Relaxed structures: P63/mmc Zn(0001) on R-3m KLaTe2(10-14)

15 cells of Zn(0001) on 2 of KLaTe2(10-14), with [25-70] along [1-210]; the film is strained by +3.6% and −1.7% in the plane and −2.4% along its normal. The learned potential PET-MAD placed the film on the substrate, for up to three pairs of terminations. DFT then relaxed up to 6 Å on each side of the interface, with the rest of the substrate held and the rest of the film rigid, and the same atoms of each slab alone.

The interface (K12La12Te24Zn75), relaxed in r2SCAN+rVV10:
123
Lattice="9.3835 0 0 0 9.7339 0 0 0 43.2" pbc="T T F"
Te 0.005 1.091 6.948
Te 4.697 1.091 6.948
K 2.351 8.154 7.096
K 7.042 8.154 7.096
La 2.349 3.167 7.329
La 7.04 3.167 7.329
Te 0 5.429 7.254
Te 4.691 5.429 7.254
Te 2.345 3.317 10.45
Te 7.037 3.317 10.45
K 0 0.673 10.471
K 4.692 0.673 10.471
La 0.001 5.57 10.478
La 4.692 5.57 10.478
Te 2.341 7.782 10.616
Te 7.033 7.782 10.616
Te 0 5.584 13.726
Te 4.692 5.584 13.726
K 2.346 2.95 13.861
K 7.038 2.95 13.861
La 2.346 7.816 13.861
La 7.038 7.816 13.861
Te 0 0.315 13.995
Te 4.692 0.315 13.995
Te 2.346 7.846 17.101
Te 7.038 7.846 17.101
La 0 0.344 17.236
La 4.692 0.344 17.236
K 0 5.211 17.236
K 4.692 5.211 17.236
Te 2.346 2.576 17.371
Te 7.038 2.576 17.371
Te 4.703 0.353 20.457
Te 9.371 0.354 20.457
K 2.351 7.447 20.506
K 7.04 7.426 20.529
La 2.345 2.585 20.593
La 7.034 2.612 20.594
Te 0.015 4.807 20.786
Te 4.679 4.806 20.785
Te 2.357 2.553 23.812
Te 7.017 2.6 23.816
Te 7.079 6.988 23.912
Te 2.356 7.061 23.859
K 4.712 9.668 23.924
K 9.377 9.662 23.916
La 0.017 4.793 24.052
La 4.69 4.879 24.057
Zn 2.913 7.34 26.54
Zn 7.307 6.118 26.602
Zn 1.734 2.189 26.665
Zn 6.735 3.426 26.668
Zn 8.621 1.51 27.149
Zn 4.235 2.777 27.141
Zn 2.343 4.76 27.149
Zn 3.566 0.186 27.209
Zn 6.1 0.855 27.162
Zn 9.194 4.115 27.235
Zn 4.856 5.395 27.242
Zn 0.428 6.725 27.163
Zn 5.407 7.994 27.154
Zn 7.937 8.653 27.167
Zn 1.087 9.317 27.204
Zn 7.143 1.982 29.391
Zn 2.76 3.22 29.382
Zn 3.39 5.851 29.449
Zn 5.913 6.476 29.407
Zn 8.389 7.125 29.433
Zn 1.534 7.775 29.404
Zn 9.024 0.012 29.48
Zn 2.141 0.64 29.464
Zn 4.644 1.298 29.464
Zn 0.274 2.592 29.457
Zn 5.285 3.892 29.457
Zn 7.756 4.555 29.454
Zn 0.889 5.189 29.452
Zn 4.018 8.42 29.468
Zn 6.519 9.08 29.469
Zn 3.592 0.218 31.691
Zn 6.094 0.867 31.691
Zn 8.596 1.516 31.691
Zn 1.715 2.165 31.691
Zn 4.217 2.813 31.691
Zn 6.719 3.462 31.691
Zn 9.222 4.111 31.691
Zn 2.34 4.76 31.691
Zn 4.843 5.409 31.691
Zn 7.345 6.058 31.691
Zn 0.464 6.707 31.691
Zn 2.966 7.356 31.691
Zn 5.468 8.005 31.691
Zn 7.971 8.654 31.691
Zn 1.089 9.303 31.691
Zn 2.142 0.619 33.95
Zn 4.644 1.268 33.95
Zn 7.146 1.917 33.95
Zn 0.265 2.566 33.95
Zn 2.768 3.215 33.95
Zn 5.27 3.864 33.95
Zn 7.772 4.513 33.95
Zn 0.891 5.162 33.95
Zn 3.393 5.811 33.95
Zn 5.895 6.46 33.95
Zn 8.398 7.109 33.95
Zn 1.516 7.758 33.95
Zn 4.019 8.406 33.95
Zn 6.521 9.055 33.95
Zn 9.023 9.704 33.95
Zn 3.585 0.202 36.296
Zn 6.087 0.851 36.296
Zn 8.589 1.5 36.296
Zn 1.708 2.149 36.296
Zn 4.21 2.798 36.296
Zn 6.712 3.447 36.296
Zn 9.215 4.096 36.296
Zn 2.333 4.744 36.296
Zn 4.836 5.393 36.296
Zn 7.338 6.042 36.296
Zn 0.457 6.691 36.296
Zn 2.959 7.34 36.296
Zn 5.461 7.989 36.296
Zn 7.964 8.638 36.296
Zn 1.082 9.287 36.296

The strained slab of P63/mmc Zn(0001) alone (Zn75), relaxed in r2SCAN+rVV10:
75
Lattice="9.3835 0 0 0 9.7339 0 0 0 22.4" pbc="T T F"
Zn 3.593 0.212 6.596
Zn 6.095 0.861 6.596
Zn 8.598 1.51 6.596
Zn 1.716 2.159 6.596
Zn 4.218 2.808 6.596
Zn 6.721 3.457 6.596
Zn 9.223 4.105 6.596
Zn 2.342 4.754 6.596
Zn 4.844 5.403 6.596
Zn 7.346 6.052 6.596
Zn 0.465 6.701 6.596
Zn 2.967 7.35 6.596
Zn 5.47 7.999 6.596
Zn 7.972 8.648 6.596
Zn 1.091 9.297 6.596
Zn 2.146 0.627 8.943
Zn 4.648 1.276 8.943
Zn 7.15 1.924 8.943
Zn 0.269 2.573 8.943
Zn 2.771 3.222 8.943
Zn 5.273 3.871 8.943
Zn 7.776 4.52 8.943
Zn 0.894 5.169 8.943
Zn 3.397 5.818 8.943
Zn 5.899 6.467 8.943
Zn 8.401 7.116 8.943
Zn 1.52 7.765 8.943
Zn 4.022 8.414 8.943
Zn 6.524 9.063 8.943
Zn 9.027 9.711 8.943
Zn 3.596 0.22 11.198
Zn 6.098 0.869 11.198
Zn 8.601 1.518 11.198
Zn 1.72 2.167 11.198
Zn 4.222 2.816 11.198
Zn 6.724 3.465 11.198
Zn 9.226 4.114 11.198
Zn 2.345 4.763 11.198
Zn 4.847 5.412 11.198
Zn 7.35 6.06 11.198
Zn 0.468 6.709 11.198
Zn 2.971 7.358 11.198
Zn 5.473 8.007 11.198
Zn 7.975 8.656 11.198
Zn 1.094 9.305 11.198
Zn 2.147 0.622 13.457
Zn 4.649 1.271 13.457
Zn 7.151 1.92 13.457
Zn 0.27 2.568 13.457
Zn 2.772 3.217 13.457
Zn 5.274 3.866 13.457
Zn 7.777 4.515 13.457
Zn 0.896 5.164 13.457
Zn 3.398 5.813 13.457
Zn 5.9 6.462 13.457
Zn 8.402 7.111 13.457
Zn 1.521 7.76 13.457
Zn 4.023 8.409 13.457
Zn 6.526 9.058 13.457
Zn 9.028 9.707 13.457
Zn 3.589 0.204 15.803
Zn 6.092 0.853 15.803
Zn 8.594 1.502 15.803
Zn 1.713 2.151 15.803
Zn 4.215 2.8 15.803
Zn 6.717 3.449 15.803
Zn 9.219 4.098 15.803
Zn 2.338 4.747 15.803
Zn 4.84 5.396 15.803
Zn 7.343 6.045 15.803
Zn 0.462 6.694 15.803
Zn 2.964 7.342 15.803
Zn 5.466 7.991 15.803
Zn 7.968 8.64 15.803
Zn 1.087 9.289 15.803
